Relaxed structures: Fm-3m K2SiF6(110) on Pnma CsPbBr3(010)

3 cells of K2SiF6(110) on 2 of CsPbBr3(010), with [001] along [001]; the film is strained by +0.5% and +0.4% in the plane and −0.1% along its normal. The learned potential PET-MAD placed the film on the substrate, for up to three pairs of terminations. DFT then relaxed up to 6 Å on each side of the interface, with the rest of the substrate held and the rest of the film rigid, and the same atoms of each slab alone.

The interface (48 Br, 16 Cs, 126 F, 42 K, 16 Pb and 21 Si atoms), relaxed in r2SCAN+rVV10:
269
Lattice="7.9385 0 0 0 16.858 0 0 0 56" pbc="T T F"
Br 1.505 2.503 7.011
Br 2.477 6.724 7.011
Br 1.505 10.932 7.011
Br 2.477 15.153 7.011
Pb 3.928 4.142 7.233
Pb 0.044 8.354 7.233
Pb 3.928 12.571 7.233
Pb 0.044 16.783 7.233
Br 5.606 1.722 7.792
Br 6.309 5.936 7.799
Br 5.606 10.151 7.792
Br 6.309 14.365 7.799
Br 0.515 0.004 10.059
Cs 7.768 3.653 10.11
Br 3.457 4.221 10.063
Cs 4.153 7.87 10.109
Br 0.515 8.433 10.059
Cs 7.768 12.082 10.11
Br 3.457 12.65 10.063
Cs 4.153 16.299 10.109
Br 5.476 1.653 12.656
Br 6.432 5.868 12.656
Br 5.476 10.083 12.656
Br 6.432 14.297 12.656
Pb 0 0 13.064
Pb 3.969 4.215 13.064
Pb 0 8.429 13.064
Pb 3.969 12.643 13.064
Br 1.507 2.561 13.472
Br 2.463 6.776 13.472
Br 1.507 10.99 13.472
Br 2.463 15.204 13.472
Cs 3.791 0.582 16.003
Br 4.482 4.184 16.003
Cs 0.179 4.796 16.003
Br 7.426 8.398 16.003
Cs 3.791 9.011 16.003
Br 4.482 12.613 16.003
Cs 0.179 13.225 16.003
Br 7.426 16.827 16.003
Br 1.507 2.561 18.534
Br 2.463 6.776 18.534
Br 1.507 10.99 18.534
Br 2.463 15.204 18.534
Pb 0 0 18.942
Pb 3.969 4.215 18.942
Pb 0 8.429 18.942
Pb 3.969 12.643 18.942
Br 5.476 1.653 19.351
Br 6.432 5.868 19.351
Br 5.476 10.083 19.351
Br 6.432 14.297 19.351
Br 0.513 0.031 21.882
Cs 7.76 3.633 21.882
Br 3.457 4.245 21.882
Cs 4.148 7.847 21.882
Br 0.513 8.46 21.882
Cs 7.76 12.062 21.882
Br 3.457 12.674 21.882
Cs 4.148 16.276 21.882
Br 5.548 1.709 24.335
Br 6.372 5.958 24.307
Br 5.453 10.128 24.293
Br 6.431 14.309 24.352
Pb 4.041 4.274 24.782
Br 2.319 6.669 24.897
Pb 7.849 8.549 24.863
Pb 7.907 16.831 24.899
Pb 4.027 12.646 24.982
Br 1.511 2.568 25.105
Br 1.581 10.953 25.17
Br 2.502 15.254 25.421
Cs 0.375 4.973 27.384
Cs 3.816 8.528 27.413
Cs 3.735 1.105 27.477
Cs 0.155 13.233 27.486
Br 4.692 4.637 27.776
Br 7.364 8.484 27.758
Br 4.688 12.076 27.823
Br 7.034 16.697 27.782
F 1.838 3.313 29.713
F 1.926 6.531 29.727
F 1.873 0.868 29.782
F 1.983 8.979 29.787
F 1.804 12.125 29.785
F 1.839 14.563 29.764
K 7.87 10.436 30.803
Si 1.892 2.119 30.906
F 3.59 2.114 30.872
K 3.863 4.906 30.877
Si 1.979 7.733 30.916
F 3.674 7.709 30.892
K 3.809 10.667 30.897
F 0.104 13.369 30.915
Si 1.802 13.353 30.935
K 7.868 16.206 30.888
F 0.205 2.129 31.005
F 0.288 7.733 31.01
F 3.493 13.354 31.022
K 3.743 16.084 31.022
K 0.045 4.961 31.099
F 1.947 3.34 32.106
F 2.006 6.511 32.12
F 1.932 0.949 32.157
F 2.014 8.906 32.158
F 1.771 12.163 32.16
F 1.777 14.561 32.152
F 5.823 0.5 32.49
F 5.897 3.735 32.505
F 5.904 6.122 32.508
F 5.858 9.353 32.46
F 5.862 11.744 32.47
F 5.83 14.97 32.496
K 3.877 2.132 33.707
K 7.861 2.097 33.725
F 4.188 4.929 33.694
Si 5.877 4.928 33.716
F 7.576 4.924 33.739
K 3.906 7.739 33.712
K 7.892 7.764 33.713
Si 5.868 10.545 33.671
F 7.559 10.538 33.666
F 4.174 10.55 33.683
K 3.843 13.337 33.719
K 7.818 13.351 33.717
F 4.148 16.161 33.72
Si 5.845 16.166 33.701
F 7.535 16.174 33.685
F 5.85 0.513 34.892
F 5.866 3.724 34.906
F 5.87 6.126 34.91
F 5.87 9.341 34.866
F 5.873 11.74 34.875
F 5.857 14.97 34.899
F 1.891 0.922 35.318
F 1.904 3.313 35.32
F 1.891 6.541 35.318
F 1.904 8.933 35.32
F 1.891 12.16 35.318
F 1.904 14.552 35.32
F 0.204 2.102 36.522
Si 1.897 2.117 36.523
F 3.59 2.133 36.523
K 3.875 4.929 36.525
K 7.856 4.924 36.523
F 0.204 7.722 36.522
Si 1.897 7.736 36.523
F 3.59 7.752 36.523
K 3.875 10.548 36.525
K 7.856 10.543 36.523
F 0.204 13.341 36.522
Si 1.897 13.355 36.523
F 3.59 13.371 36.523
K 3.875 16.168 36.525
K 7.856 16.162 36.523
F 1.89 0.919 37.727
F 1.905 3.311 37.729
F 1.89 6.539 37.727
F 1.905 8.931 37.729
F 1.89 12.158 37.727
F 1.905 14.55 37.729
F 5.873 0.504 38.112
F 5.861 3.731 38.11
F 5.873 6.123 38.112
F 5.861 9.351 38.11
F 5.873 11.742 38.112
F 5.861 14.97 38.11
K 3.886 2.114 39.315
K 7.844 2.119 39.317
F 4.173 4.912 39.314
Si 5.866 4.926 39.315
F 7.559 4.942 39.315
K 3.886 7.733 39.315
K 7.844 7.739 39.317
F 4.173 10.531 39.314
Si 5.866 10.546 39.315
F 7.559 10.562 39.315
K 3.886 13.353 39.315
K 7.844 13.358 39.317
F 4.173 16.151 39.314
Si 5.866 16.165 39.315
F 7.559 16.181 39.315
F 5.874 0.502 40.521
F 5.859 3.729 40.519
F 5.874 6.121 40.521
F 5.859 9.348 40.519
F 5.874 11.74 40.521
F 5.859 14.968 40.519
F 1.891 0.922 40.902
F 1.904 3.313 40.904
F 1.891 6.541 40.902
F 1.904 8.933 40.904
F 1.891 12.16 40.902
F 1.904 14.552 40.904
F 0.204 2.102 42.106
Si 1.897 2.117 42.107
F 3.59 2.133 42.107
K 3.875 4.929 42.109
K 7.856 4.924 42.107
F 0.204 7.722 42.106
Si 1.897 7.736 42.107
F 3.59 7.752 42.107
K 3.875 10.548 42.109
K 7.856 10.543 42.107
F 0.204 13.341 42.106
Si 1.897 13.355 42.107
F 3.59 13.371 42.107
K 3.875 16.168 42.109
K 7.856 16.162 42.107
F 1.89 0.919 43.311
F 1.905 3.311 43.313
F 1.89 6.539 43.311
F 1.905 8.931 43.313
F 1.89 12.158 43.311
F 1.905 14.55 43.313
F 5.863 0.509 43.786
F 5.866 3.728 43.782
F 5.863 6.128 43.786
F 5.866 9.347 43.782
F 5.863 11.747 43.786
F 5.866 14.966 43.782
K 3.858 2.116 44.938
K 7.868 2.115 44.937
K 3.858 7.735 44.938
K 7.868 7.735 44.937
K 3.858 13.354 44.938
K 7.868 13.354 44.937
F 4.171 4.923 44.973
Si 5.865 4.926 44.975
F 7.557 4.929 44.973
F 4.171 10.543 44.973
Si 5.865 10.545 44.975
F 7.557 10.548 44.973
F 4.171 16.162 44.973
Si 5.865 16.165 44.975
F 7.557 16.168 44.973
F 5.863 0.493 46.191
F 5.865 3.735 46.186
F 5.863 6.112 46.191
F 5.865 9.355 46.186
F 5.863 11.731 46.191
F 5.865 14.974 46.186
F 1.893 0.926 46.526
F 1.892 3.308 46.527
F 1.893 6.545 46.526
F 1.892 8.927 46.527
F 1.893 12.165 46.526
F 1.892 14.546 46.527
F 0.193 2.116 47.715
F 3.588 2.117 47.719
K 0.029 4.926 47.7
K 3.752 4.925 47.705
F 0.193 7.735 47.715
F 3.588 7.737 47.719
K 0.029 10.546 47.7
K 3.752 10.544 47.705
F 0.193 13.355 47.715
F 3.588 13.356 47.719
K 0.029 16.165 47.7
K 3.752 16.163 47.705
Si 1.891 2.116 47.769
Si 1.891 7.736 47.769
Si 1.891 13.355 47.769
F 1.888 0.89 48.907
F 1.888 3.341 48.908
F 1.888 6.509 48.907
F 1.888 8.96 48.908
F 1.888 12.128 48.907
F 1.888 14.58 48.908

The strained slab of Fm-3m K2SiF6(110) alone (126 F, 42 K and 21 Si atoms), relaxed in r2SCAN+rVV10:
189
Lattice="7.9385 0 0 0 16.858 0 0 0 33.6" pbc="T T F"
F 1.905 0.889 7.234
F 1.904 3.342 7.234
F 1.905 6.508 7.234
F 1.903 8.962 7.234
F 1.905 12.127 7.233
F 1.904 14.581 7.233
F 0.208 2.115 8.427
Si 1.905 2.115 8.369
F 3.603 2.116 8.425
K 0.045 4.925 8.424
K 3.764 4.925 8.424
F 0.207 7.735 8.427
Si 1.904 7.735 8.369
F 3.602 7.735 8.425
K 0.045 10.545 8.424
K 3.764 10.544 8.423
F 0.208 13.355 8.426
Si 1.905 13.354 8.368
F 3.602 13.354 8.424
K 0.045 16.164 8.424
K 3.765 16.163 8.424
F 1.906 0.921 9.614
F 1.905 3.309 9.614
F 1.905 6.541 9.614
F 1.904 8.929 9.614
F 1.905 12.16 9.613
F 1.905 14.548 9.613
F 5.875 0.496 9.942
F 5.877 3.732 9.943
F 5.875 6.116 9.942
F 5.878 9.351 9.944
F 5.876 11.735 9.941
F 5.877 14.97 9.943
K 3.876 2.115 11.177
K 7.878 2.114 11.179
F 4.182 4.923 11.156
Si 5.877 4.924 11.152
F 7.571 4.926 11.156
K 3.876 7.734 11.177
K 7.877 7.734 11.179
F 4.182 10.542 11.155
Si 5.876 10.544 11.152
F 7.57 10.546 11.157
K 3.875 13.354 11.177
K 7.877 13.352 11.179
F 4.182 16.162 11.156
Si 5.877 16.163 11.152
F 7.571 16.164 11.155
F 5.876 0.505 12.347
F 5.878 3.725 12.349
F 5.876 6.125 12.347
F 5.877 9.346 12.349
F 5.874 11.745 12.347
F 5.878 14.964 12.349
F 1.905 0.919 12.802
F 1.918 3.311 12.805
F 1.905 6.538 12.802
F 1.918 8.93 12.805
F 1.905 12.158 12.802
F 1.918 14.55 12.805
F 0.217 2.1 14.007
Si 1.91 2.114 14.008
F 3.603 2.13 14.008
K 3.889 4.926 14.01
K 7.869 4.921 14.007
F 0.217 7.719 14.007
Si 1.91 7.733 14.008
F 3.603 7.749 14.008
K 3.889 10.546 14.01
K 7.869 10.54 14.007
F 0.217 13.338 14.007
Si 1.91 13.353 14.008
F 3.603 13.369 14.008
K 3.889 16.165 14.01
K 7.869 16.16 14.007
F 1.903 0.917 15.211
F 1.918 3.309 15.213
F 1.903 6.536 15.211
F 1.918 8.928 15.213
F 1.903 12.156 15.211
F 1.918 14.547 15.213
F 5.887 0.501 15.597
F 5.874 3.729 15.594
F 5.887 6.121 15.597
F 5.874 9.348 15.594
F 5.887 11.74 15.597
F 5.874 14.967 15.594
K 3.9 2.111 16.799
K 7.858 2.117 16.802
F 4.186 4.909 16.799
Si 5.88 4.924 16.8
F 7.572 4.94 16.8
K 3.9 7.731 16.799
K 7.858 7.736 16.802
F 4.186 10.529 16.799
Si 5.88 10.543 16.8
F 7.572 10.559 16.8
K 3.9 13.35 16.799
K 7.858 13.355 16.802
F 4.186 16.148 16.799
Si 5.88 16.162 16.8
F 7.572 16.178 16.8
F 5.888 0.499 18.006
F 5.872 3.727 18.003
F 5.888 6.118 18.006
F 5.872 9.346 18.003
F 5.888 11.738 18.006
F 5.872 14.965 18.003
F 1.905 0.919 18.386
F 1.918 3.311 18.389
F 1.905 6.538 18.386
F 1.918 8.93 18.389
F 1.905 12.158 18.386
F 1.918 14.55 18.389
F 0.217 2.1 19.591
Si 1.91 2.114 19.592
F 3.603 2.13 19.592
K 3.889 4.926 19.594
K 7.869 4.921 19.591
F 0.217 7.719 19.591
Si 1.91 7.733 19.592
F 3.603 7.749 19.592
K 3.889 10.546 19.594
K 7.869 10.54 19.591
F 0.217 13.338 19.591
Si 1.91 13.353 19.592
F 3.603 13.369 19.592
K 3.889 16.165 19.594
K 7.869 16.16 19.591
F 1.903 0.917 20.795
F 1.918 3.309 20.798
F 1.903 6.536 20.795
F 1.918 8.928 20.798
F 1.903 12.156 20.795
F 1.918 14.547 20.798
F 5.876 0.506 21.271
F 5.88 3.725 21.267
F 5.876 6.125 21.271
F 5.88 9.345 21.267
F 5.876 11.745 21.271
F 5.88 14.964 21.267
K 3.871 2.113 22.423
K 7.881 2.113 22.422
K 3.871 7.732 22.423
K 7.881 7.732 22.422
K 3.871 13.352 22.423
K 7.881 13.351 22.422
F 4.184 4.92 22.458
Si 5.878 4.923 22.46
F 7.571 4.926 22.458
F 4.184 10.54 22.458
Si 5.878 10.543 22.46
F 7.571 10.546 22.458
F 4.184 16.159 22.458
Si 5.878 16.162 22.46
F 7.571 16.165 22.458
F 5.877 0.49 23.675
F 5.878 3.733 23.671
F 5.877 6.109 23.675
F 5.878 9.352 23.671
F 5.877 11.729 23.675
F 5.878 14.971 23.671
F 1.907 0.923 24.011
F 1.905 3.305 24.012
F 1.907 6.543 24.011
F 1.905 8.924 24.012
F 1.907 12.162 24.011
F 1.905 14.544 24.012
F 0.206 2.114 25.2
F 3.602 2.115 25.204
K 0.042 4.923 25.185
K 3.766 4.922 25.189
F 0.206 7.733 25.2
F 3.602 7.734 25.204
K 0.042 10.543 25.185
K 3.766 10.542 25.189
F 0.206 13.352 25.2
F 3.602 13.353 25.204
K 0.042 16.162 25.185
K 3.766 16.161 25.189
Si 1.904 2.114 25.254
Si 1.904 7.733 25.254
Si 1.904 13.352 25.254
F 1.902 0.887 26.392
F 1.902 3.338 26.393
F 1.902 6.506 26.392
F 1.902 8.958 26.393
F 1.902 12.126 26.392
F 1.902 14.577 26.393

The interface (48 Br, 16 Cs, 126 F, 42 K, 16 Pb and 21 Si atoms), relaxed in r2SCAN+rVV10:
269
Lattice="7.9385 0 0 0 16.858 0 0 0 56" pbc="T T F"
Br 0.334 0.029 7.05
Br 0.334 8.458 7.05
Br 3.622 4.257 7.054
Br 3.622 12.686 7.054
Cs 7.91 3.66 7.337
Cs 4.011 7.874 7.337
Cs 7.91 12.089 7.337
Cs 4.011 16.303 7.337
Br 5.485 1.664 9.656
Br 6.424 5.88 9.659
Br 5.485 10.093 9.656
Br 6.424 14.309 9.659
Pb 3.96 4.213 9.977
Pb 0.011 8.424 9.973
Pb 3.96 12.642 9.977
Pb 0.011 16.853 9.973
Br 1.503 2.573 10.446
Br 2.468 6.785 10.446
Br 1.503 11.002 10.446
Br 2.468 15.214 10.446
Cs 3.791 0.582 13.008
Br 4.482 4.184 13.008
Cs 0.179 4.796 13.008
Br 7.426 8.398 13.008
Cs 3.791 9.011 13.008
Br 4.482 12.613 13.008
Cs 0.179 13.225 13.008
Br 7.426 16.827 13.008
Br 1.507 2.561 15.539
Br 2.463 6.776 15.539
Br 1.507 10.99 15.539
Br 2.463 15.204 15.539
Pb 0 0 15.948
Pb 3.969 4.215 15.948
Pb 0 8.429 15.948
Pb 3.969 12.643 15.948
Br 5.476 1.653 16.356
Br 6.432 5.868 16.356
Br 5.476 10.083 16.356
Br 6.432 14.297 16.356
Br 0.513 0.031 18.887
Cs 7.76 3.633 18.887
Br 3.457 4.245 18.887
Cs 4.148 7.847 18.887
Br 0.513 8.46 18.887
Cs 7.76 12.062 18.887
Br 3.457 12.674 18.887
Cs 4.148 16.276 18.887
Br 5.476 1.653 21.418
Br 6.432 5.868 21.418
Br 5.476 10.083 21.418
Br 6.432 14.297 21.418
Pb 0 0 21.826
Pb 3.969 4.215 21.826
Pb 0 8.429 21.826
Pb 3.969 12.643 21.826
Br 1.507 2.561 22.234
Br 2.463 6.776 22.234
Br 1.507 10.99 22.234
Br 2.463 15.204 22.234
Cs 0.054 4.852 24.565
Cs 3.934 9.087 24.625
Cs 3.934 0.444 24.695
Br 4.597 4.048 24.761
Br 7.405 8.431 24.833
Br 4.504 12.674 24.838
Br 7.405 16.663 24.813
Cs 0.107 13.053 24.87
Br 1.618 2.473 26.528
Br 2.407 6.6 26.529
Br 1.815 10.696 26.927
Br 2.297 15.068 26.864
Pb 3.839 4.126 27.512
Pb 0.141 0.184 27.582
Pb 0.268 8.194 27.637
Pb 3.903 12.69 27.759
Br 5.523 1.726 27.939
Br 6.439 5.717 28.089
Br 5.925 10.349 28.214
Br 6.325 14.608 28.339
F 2.26 0.446 29.643
F 2.193 8.379 29.643
F 2.331 2.901 29.721
F 2.242 5.929 29.743
F 2.456 14.017 29.834
F 2.451 11.607 29.864
K 0.21 4.401 30.721
Si 2.232 1.634 30.84
F 0.541 1.652 30.769
F 0.503 7.194 30.83
K 4.308 15.773 30.753
Si 2.197 7.193 30.854
F 3.885 7.212 30.933
K 4.225 9.912 30.939
K 0.331 10.169 30.892
F 3.916 1.616 30.978
F 0.737 12.832 31.034
Si 2.429 12.831 31.037
F 4.119 12.821 31.049
K 0.414 15.514 30.979
K 4.141 4.442 31.088
F 2.162 0.408 32.033
F 2.164 8.435 32.032
F 2.17 2.802 32.092
F 2.172 6.042 32.118
F 2.404 11.64 32.245
F 2.413 14.047 32.218
F 6.216 3.222 32.482
F 6.213 5.612 32.493
F 6.276 8.828 32.484
F 6.277 11.22 32.506
F 6.296 14.45 32.499
F 6.301 16.843 32.455
K 0.3 1.617 33.674
K 4.231 1.581 33.678
F 4.548 4.411 33.73
Si 6.249 4.412 33.695
F 7.935 4.414 33.661
K 0.293 7.211 33.684
K 4.233 7.234 33.687
F 0.032 10.021 33.697
F 4.584 10.011 33.704
Si 6.277 10.016 33.698
K 0.327 12.838 33.735
F 0.031 15.659 33.71
F 4.584 15.672 33.656
Si 6.273 15.665 33.679
K 4.345 12.851 33.758
F 6.261 0.022 34.859
F 6.263 3.208 34.883
F 6.261 5.609 34.892
F 6.278 8.809 34.886
F 6.277 11.209 34.906
F 6.258 14.482 34.899
F 2.288 0.407 35.307
F 2.301 2.799 35.31
F 2.288 6.027 35.307
F 2.301 8.419 35.31
F 2.288 11.646 35.307
F 2.301 14.038 35.31
F 0.6 1.588 36.512
Si 2.293 1.602 36.513
F 3.986 1.619 36.512
K 0.314 4.409 36.512
K 4.272 4.415 36.514
F 0.6 7.207 36.512
Si 2.293 7.222 36.513
F 3.986 7.238 36.512
K 0.314 10.029 36.512
K 4.272 10.034 36.514
F 0.6 12.827 36.512
Si 2.293 12.841 36.513
F 3.986 12.857 36.512
K 0.314 15.648 36.512
K 4.272 15.653 36.514
F 2.286 0.405 37.716
F 2.301 2.797 37.718
F 2.286 6.025 37.716
F 2.301 8.416 37.718
F 2.286 11.644 37.716
F 2.301 14.036 37.718
F 6.257 3.217 38.099
F 6.27 5.609 38.102
F 6.257 8.836 38.099
F 6.27 11.228 38.102
F 6.257 14.456 38.099
F 6.27 16.848 38.102
K 0.302 1.605 39.307
K 4.283 1.6 39.304
F 0.017 4.428 39.304
F 4.569 4.398 39.304
Si 6.263 4.412 39.305
K 0.302 7.224 39.307
K 4.283 7.219 39.304
F 0.017 10.047 39.304
F 4.569 10.017 39.304
Si 6.263 10.031 39.305
K 0.302 12.844 39.307
K 4.283 12.838 39.304
F 4.569 15.636 39.304
F 0.017 15.667 39.304
Si 6.263 15.651 39.305
F 6.255 3.215 40.508
F 6.271 5.607 40.511
F 6.255 8.834 40.508
F 6.271 11.226 40.511
F 6.255 14.454 40.508
F 6.271 16.845 40.511
F 2.288 0.407 40.891
F 2.301 2.799 40.894
F 2.288 6.027 40.891
F 2.301 8.419 40.894
F 2.288 11.646 40.891
F 2.301 14.038 40.894
F 0.6 1.588 42.096
Si 2.293 1.602 42.097
F 3.986 1.619 42.097
K 0.314 4.409 42.096
K 4.272 4.415 42.099
F 0.6 7.207 42.096
Si 2.293 7.222 42.097
F 3.986 7.238 42.097
K 0.314 10.029 42.096
K 4.272 10.034 42.099
F 0.6 12.827 42.096
Si 2.293 12.841 42.097
F 3.986 12.857 42.097
K 0.314 15.648 42.096
K 4.272 15.653 42.099
F 2.286 0.405 43.3
F 2.301 2.797 43.303
F 2.286 6.025 43.3
F 2.301 8.416 43.303
F 2.286 11.644 43.3
F 2.301 14.036 43.303
F 6.263 3.213 43.771
F 6.259 5.614 43.776
F 6.263 8.833 43.771
F 6.259 11.233 43.776
F 6.263 14.452 43.771
F 6.259 16.852 43.776
K 0.326 1.601 44.927
K 4.254 1.601 44.928
K 0.326 7.221 44.927
K 4.254 7.221 44.928
K 0.326 12.84 44.927
K 4.254 12.84 44.928
F 0.015 4.415 44.963
F 4.567 4.409 44.962
Si 6.261 4.412 44.965
F 0.015 10.034 44.963
F 4.567 10.028 44.962
Si 6.261 10.031 44.965
F 4.567 15.648 44.962
F 0.015 15.653 44.963
Si 6.261 15.65 44.965
F 6.262 3.221 46.175
F 6.26 5.598 46.18
F 6.262 8.84 46.175
F 6.26 11.217 46.18
F 6.262 14.46 46.175
F 6.26 16.836 46.18
F 2.29 0.412 46.516
F 2.288 2.793 46.517
F 2.29 6.031 46.516
F 2.288 8.413 46.517
F 2.29 11.65 46.516
F 2.288 14.032 46.517
F 0.589 1.602 47.705
F 3.985 1.603 47.709
K 0.425 4.412 47.69
K 4.149 4.411 47.694
F 0.589 7.221 47.705
F 3.985 7.222 47.709
K 0.425 10.031 47.69
K 4.149 10.03 47.694
F 0.589 12.841 47.705
F 3.985 12.842 47.709
K 4.149 15.649 47.694
K 0.425 15.651 47.69
Si 2.287 1.602 47.758
Si 2.287 7.221 47.758
Si 2.287 12.841 47.758
F 2.285 0.376 48.897
F 2.285 2.827 48.898
F 2.285 5.995 48.897
F 2.285 8.446 48.898
F 2.285 11.614 48.897
F 2.285 14.065 48.898
